Relaxed structures from a DFT study of F on O's site next to Sn on Si's site in SiO2 (P3221)

They can include metastable forms, forms that only their symmetry keeps from distorting, and reference structures, such as a clean host or a free molecule. Many lattices were held, and may come from another functional. Learned potentials proposed many of the starting structures, and made any amorphous part.

A supercell with the defect (1 F, 95 O, 47 Si and 1 Sn atoms, net moment 1 μB), relaxed in HSE06:
144
Lattice="-12.2981 4.2602 0 -2.4596 -12.7805 0 7.3788 4.2602 10.8321" pbc="T T T"
Si -6.057 -10.542 0.02
Si -13.464 -6.264 0.004
Si -8.532 -6.287 0.04
Si -1.179 -2.064 0.012
Si -6.024 -2.015 0.01
Si -8.471 2.317 0.065
O -4.596 -10.278 0.636
O -2.155 -6.073 0.639
O -12 -6.014 0.623
O -9.491 -1.679 0.561
O -4.576 -1.74 0.643
O -11.982 2.414 0.574
O -7.087 -6.046 0.699
O -7.024 2.537 0.711
O -4.621 -6.767 1.148
O -7.065 -2.492 1.147
O -11.929 -2.425 1.099
O -2.154 -11.034 1.176
O -9.551 -6.769 1.192
O -9.511 1.794 1.177
O -4.578 1.773 1.217
O -2.126 -2.427 1.266
Si -3.605 -10.75 1.816
Si -11.017 -6.505 1.799
Si -6.05 -6.526 1.84
Si -1.087 -6.538 1.755
Si -8.533 -2.215 1.752
Si -3.608 -2.206 1.845
Si -10.993 2.005 1.78
Si -6.026 2.021 1.87
O -1.458 -7.999 2.332
O -9.114 -3.58 2.379
O -4.168 -3.584 2.441
O -11.482 0.625 2.446
O -11.538 -7.873 2.467
O -6.544 -7.901 2.517
O -6.556 0.639 2.497
O -1.702 0.694 2.513
O -3.497 -9.582 2.921
O -10.969 -5.357 2.93
O -1.035 -5.426 2.928
O -8.458 -1.108 2.92
O 1.326 -1.103 2.911
O -5.967 -5.397 2.987
O -3.582 -1.079 2.996
O -5.979 3.145 3.021
Si -2.476 -8.476 3.49
Si -10.04 -4.202 3.546
Si -0.14 -4.26 3.586
Si -5.061 -4.226 3.619
Si -7.528 0.004 3.618
Si -10.034 4.272 3.599
Si -7.497 -8.502 3.671
Si -2.625 0.034 3.659
O -3.258 -7.155 3.938
O -10.966 -3.066 4.206
O -1.093 -3.125 4.216
O -8.476 1.141 4.247
O -8.426 -7.34 4.286
O -6.032 -3.126 4.278
O 1.333 1.152 4.252
O -3.552 1.137 4.37
O -1.664 -9.099 4.739
O -9.115 -4.831 4.703
O -4.052 -4.787 4.739
O 0.776 -4.847 4.779
O -6.633 -0.64 4.792
O -1.672 -0.63 4.775
O -9.117 3.623 4.757
O -4.156 3.625 4.841
Si -3.559 -6.24 5.232
Si -8.598 -6.187 5.387
Si 1.282 -6.242 5.399
Si -6.113 -2.017 5.447
Si -1.174 -2.027 5.396
Si -8.579 2.253 5.41
Si 1.279 2.292 5.392
Si -3.684 2.254 5.523
O -4.71 -7.004 6.016
F -7.194 -5.815 6.005
O -2.217 -6.008 6.103
O -9.564 -1.776 6.056
O -4.661 -1.772 6.096
O 0.27 -1.787 6.063
O -7.139 2.504 6.087
O 2.728 2.508 6.052
O -2.259 2.525 6.226
O 0.269 -6.75 6.547
O -2.19 -2.537 6.536
O -7.123 -2.517 6.599
O 2.72 -2.526 6.563
O 0.261 1.83 6.551
O -7.113 6.1 6.56
O -4.716 1.746 6.654
Si -1.172 -6.505 7.213
Si -8.587 -2.305 7.229
Si -3.622 -2.275 7.222
Si 1.277 -2.27 7.224
Si 3.727 2.012 7.215
Si -6.199 1.91 7.259
Si -1.154 2.017 7.278
O -4.664 4.682 7.675
O 3.17 -7.955 7.831
O -6.727 0.477 7.774
O 3.245 0.606 7.835
Sn -2.936 5.589 7.814
O -1.663 -7.897 7.867
O -4.115 -3.636 7.909
O 0.77 -3.642 7.89
O -1.575 0.608 7.921
O 3.744 -5.495 8.439
O -1.09 -5.408 8.392
O -3.495 -1.132 8.355
O 1.368 -1.136 8.369
O -1.049 3.144 8.445
O 3.762 3.1 8.403
O -5.96 -5.433 8.486
O -6.246 2.87 8.566
Si 2.285 -8.569 9.031
Si -0.151 -4.277 9.049
Si -7.599 -0.075 9.019
Si -2.559 -0.022 9.035
Si 2.331 -0.019 9.013
Si -5.323 4.112 9.024
Si -5.047 -4.264 9.071
Si -0.066 4.263 9.071
O -3.49 1.139 9.642
O 1.38 -7.43 9.723
O 3.798 -3.172 9.668
O -6.001 -3.127 9.692
O -1.08 -3.147 9.716
O 1.42 1.131 9.68
O -0.977 5.428 9.742
O 6.116 0.976 9.793
O -4.141 3.635 10.047
O 5.711 3.557 10.142
O 0.787 -4.918 10.19
O -4.052 -4.834 10.23
O 3.268 -0.658 10.157
O -6.623 -0.642 10.171
O -1.664 -0.649 10.217
O 0.87 3.643 10.206
Si 3.77 -2.039 10.817
Si -3.568 2.302 10.752
